Relaxed structures from a DFT study of an O vacancy holding one H in amorphous In-Si oxide (In:Si = 5:1)

They can include metastable forms and reference structures, such as a clean host or a free molecule. Learned potentials proposed many of the starting structures, and made any amorphous part.

A periodic cell (HIn50O94Si10, charge +1), relaxed in r2SCAN:
155
Lattice="12.6234 0 0 0 12.6234 0 0 0 12.6234" pbc="T T T"
O 11.935 8.122 0.098
Si 11.346 4.941 0.17
O 10.266 6.119 0.153
O 8.233 7.795 0.267
O 2.708 4.907 0.948
O 3.765 10.679 0.924
Si 5.38 10.878 0.906
O 5.406 3.749 1.008
O 3.599 1.418 1.114
In 3.257 6.925 1.067
O 6.338 9.629 1.343
O 10.784 10.158 1.346
In 8.559 9.642 1.382
O 11.023 1.091 1.546
O 11.632 4.338 1.623
O 5.966 6.322 1.572
O 0.942 10.27 1.588
In 12.22 11.944 1.65
O 7.8 0.869 1.801
In 8.976 6.433 1.764
O 7.882 4.53 1.899
Si 6.271 4.79 1.939
In 12.327 8.611 2.123
O 5.503 12.059 2.051
In 3.66 3.187 2.194
In 0.767 5.014 2.466
In 3.481 12.474 2.507
O 1.362 7.039 2.567
O 1.431 0.191 2.847
O 10.928 7.065 2.799
O 3.986 7.803 2.774
In 7.399 2.478 2.978
O 8.217 8.002 2.995
In 6.014 8.166 2.975
O 1.839 3.419 3.077
O 8.72 10.887 3.068
O 5.817 4.069 3.386
In 7.04 11.947 3.407
In 10.666 1.488 3.455
O 11.712 12.127 3.673
O 3.211 10.817 3.805
O 3.718 1.561 3.924
O 9.231 3.006 3.913
O 12.266 9.53 4.05
O 5.894 10.119 4.011
Si 11.016 6.338 4.245
O 9.481 5.604 4.305
In 2.753 7.375 4.335
In 1.073 11.202 4.293
In 1.545 1.826 4.374
O 12.195 5.243 4.359
In 10.286 10.818 4.434
O 6.771 1.108 4.549
O 6.431 6.844 4.65
O 12.045 2.252 4.837
Si 4.466 10.365 4.766
O 9.692 0.408 5.011
Si 9.15 4.15 5.062
O 3.592 5.534 5.057
In 8.302 7.6 5.13
In 5.811 5.066 5.424
O 4.106 8.908 5.423
O 10.96 7.36 5.506
O 8.999 9.548 5.649
In 4.864 1.405 5.673
O 7.681 4.076 5.736
O 4.669 11.665 5.74
O 1.062 0.255 5.754
O 1.78 3.523 5.841
O 1.663 7.512 6.048
In 12.617 8.798 5.987
O 4.519 3.485 6.12
Si 3.118 4.377 6.13
In 12.302 3.982 6.166
O 1.635 10.189 6.153
O 11.418 11.074 6.226
In 11.608 0.648 6.281
In 8.196 0.701 6.367
O 10.109 4.045 6.364
O 7.306 11.429 6.565
Si 7.968 9.988 6.847
O 6.804 8.883 6.883
O 8.621 6.725 7.024
In 3.148 8.756 7.24
O 3.543 0.866 7.269
O 6.422 1.174 7.326
In 2.087 11.905 7.332
O 12.32 5.631 7.477
O 12.265 2.347 7.595
O 2.969 5.003 7.638
O 9.943 0.368 7.696
O 6.346 5.382 7.713
In 10.628 6.827 7.74
In 5.386 11.784 7.723
In 8.403 4.595 7.901
O 11.595 8.72 7.877
In 10.76 10.801 8.15
In 6.814 7.373 8.266
O 8.803 10.046 8.253
O 3.597 10.645 8.263
O 4.662 7.508 8.643
O 0.465 11.144 8.557
In 1.258 5.839 8.754
O 2.021 7.998 8.819
In 4.608 5.216 8.969
Si 0.258 2.353 9.097
H 5.745 9.505 9.087
O 1.467 1.204 9.2
In 3.507 1.782 9.153
O 8.454 2.872 9.165
O 5.115 3.126 9.294
O 9.635 5.764 9.257
O 6.099 10.37 9.343
In 6.669 1.581 9.419
In 0.401 9.107 9.375
O 4.927 0.251 9.594
O 0.828 3.784 9.595
In 9.779 0.809 9.729
O 11.785 1.616 10.092
O 10.821 11.554 10.145
O 7.88 12.513 10.069
O 7.302 7.937 10.228
O 2.69 5.748 10.286
O 12.582 7.19 10.268
In 8.062 10.117 10.307
In 0.358 12.178 10.366
In 3.494 7.824 10.46
O 9.901 8.867 10.513
In 4.299 11.075 10.569
O 5.269 5.406 10.942
In 9.234 6.946 11.007
O 3.266 2.643 11.165
O 0.318 10.126 11.183
In 8.684 3.491 11.262
O 2.45 12.012 11.27
O 6.865 2.204 11.508
In 5.195 3.441 11.552
In 1.885 4.277 11.576
O 7.925 5.34 11.597
O 9.479 1.524 11.711
O 10.791 3.845 11.748
Si 0.306 7.238 11.847
In 10.882 10.042 11.876
In 6.405 6.868 11.998
O 5.879 11.515 12.109
O 1.838 7.783 12.185
O 8.678 10.874 12.223
In 7.746 0.284 12.327
O 0.188 5.634 12.3
O 4.543 7.793 12.259
O 0.131 0.132 12.374
In 2.137 1.184 12.357
In 11.523 1.943 12.367
O 0.828 2.781 12.524
In 2.058 10.12 12.471

A periodic cell (HIn50O94Si10, charge +1), relaxed in HSE06:
155
Lattice="12.6234 0 0 0 12.6234 0 0 0 12.6234" pbc="T T T"
O 11.954 8.127 0.109
Si 11.352 4.963 0.162
O 10.272 6.139 0.151
O 8.222 7.797 0.266
O 2.693 4.903 0.931
O 3.742 10.649 0.927
Si 5.349 10.875 0.909
O 5.38 3.738 1.045
In 3.253 6.911 1.049
O 3.53 1.397 1.12
O 6.328 9.644 1.349
O 10.76 10.167 1.312
In 8.543 9.649 1.365
O 11.045 1.13 1.57
O 11.658 4.37 1.61
O 6.011 6.294 1.582
O 0.903 10.283 1.56
In 12.199 11.954 1.646
In 8.96 6.435 1.745
O 7.754 0.859 1.78
O 7.913 4.505 1.834
Si 6.306 4.763 1.944
In 3.595 3.182 2.13
In 12.315 8.624 2.129
O 5.457 12.053 2.056
In 0.758 5.028 2.494
In 3.452 12.476 2.529
O 1.369 7.033 2.584
O 10.924 7.072 2.806
O 4.004 7.752 2.758
O 1.412 0.187 2.883
In 7.421 2.452 2.991
O 8.206 7.985 2.995
In 6.017 8.155 2.967
O 1.83 3.43 3.087
O 8.7 10.876 3.071
O 5.935 4.056 3.409
In 7.018 11.937 3.372
In 10.689 1.501 3.478
O 11.682 12.12 3.656
O 3.194 10.829 3.825
O 3.703 1.558 3.933
O 9.232 3.011 3.931
O 5.877 10.113 3.993
O 12.263 9.541 4.052
Si 11.01 6.337 4.245
O 9.482 5.607 4.315
In 2.785 7.355 4.325
In 1.038 11.22 4.314
In 1.553 1.833 4.392
O 12.184 5.239 4.362
O 6.772 1.077 4.542
In 10.257 10.851 4.451
O 6.42 6.848 4.668
Si 4.462 10.373 4.759
O 12.057 2.255 4.858
O 9.689 0.431 5.017
Si 9.166 4.157 5.08
O 3.622 5.531 5.072
In 8.281 7.604 5.133
In 5.838 5.052 5.424
O 4.102 8.918 5.417
O 10.985 7.353 5.507
In 4.859 1.39 5.67
O 8.997 9.546 5.652
O 4.693 11.667 5.732
O 1.048 0.262 5.768
O 1.795 3.54 5.841
O 7.71 4.089 5.779
O 1.691 7.521 6.017
In 0.012 8.766 5.962
O 4.536 3.476 6.108
Si 3.143 4.375 6.138
O 1.605 10.19 6.148
In 12.32 3.997 6.182
O 11.391 11.126 6.23
In 11.599 0.676 6.308
In 8.188 0.674 6.369
O 10.138 4.059 6.367
O 7.312 11.413 6.597
O 6.825 8.869 6.899
Si 7.981 9.976 6.864
O 8.637 6.734 7.014
In 3.148 8.759 7.22
O 3.53 0.857 7.267
O 6.419 1.155 7.321
In 2.089 11.893 7.315
O 12.35 5.65 7.483
O 12.286 2.359 7.605
O 2.994 4.992 7.648
O 9.928 0.402 7.704
O 6.358 5.382 7.737
In 10.645 6.834 7.721
In 5.386 11.775 7.724
In 8.415 4.614 7.914
O 11.621 8.73 7.859
In 10.773 10.8 8.141
O 3.604 10.636 8.213
In 6.81 7.364 8.269
O 8.826 10.042 8.261
O 0.485 11.157 8.564
O 4.673 7.493 8.662
In 1.285 5.85 8.759
O 2.033 8.002 8.795
In 4.617 5.212 8.991
Si 0.257 2.366 9.115
H 5.764 9.503 9.092
O 1.469 1.23 9.243
In 3.511 1.755 9.156
O 8.428 2.906 9.176
O 9.653 5.795 9.237
O 5.095 3.102 9.296
O 6.116 10.366 9.341
In 6.661 1.591 9.408
In 0.43 9.12 9.353
O 4.918 0.224 9.587
O 0.816 3.803 9.601
In 9.775 0.797 9.739
O 11.774 1.621 10.088
O 10.825 11.548 10.124
O 7.871 12.546 10.068
O 7.307 7.919 10.221
O 2.699 5.767 10.294
O 12.611 7.23 10.268
In 8.061 10.083 10.308
In 0.348 12.181 10.366
In 3.515 7.893 10.453
O 9.889 8.86 10.534
In 4.284 11.045 10.569
O 5.305 5.348 10.945
In 9.237 6.94 10.999
O 3.266 2.647 11.175
O 0.313 10.123 11.164
In 8.674 3.482 11.267
O 2.43 12.012 11.274
O 6.856 2.203 11.506
In 5.186 3.412 11.57
In 1.878 4.283 11.56
O 7.951 5.344 11.578
O 9.473 1.525 11.71
O 10.774 3.85 11.773
Si 0.323 7.256 11.846
In 10.895 10.024 11.865
In 6.414 6.828 11.993
O 5.84 11.523 12.118
O 4.554 7.716 12.248
O 1.847 7.8 12.203
O 8.642 10.872 12.202
In 7.724 0.279 12.305
In 2.116 1.184 12.322
O 0.185 5.647 12.267
O 0.098 0.135 12.368
In 11.511 1.954 12.373
O 0.822 2.777 12.486
In 2.039 10.132 12.465
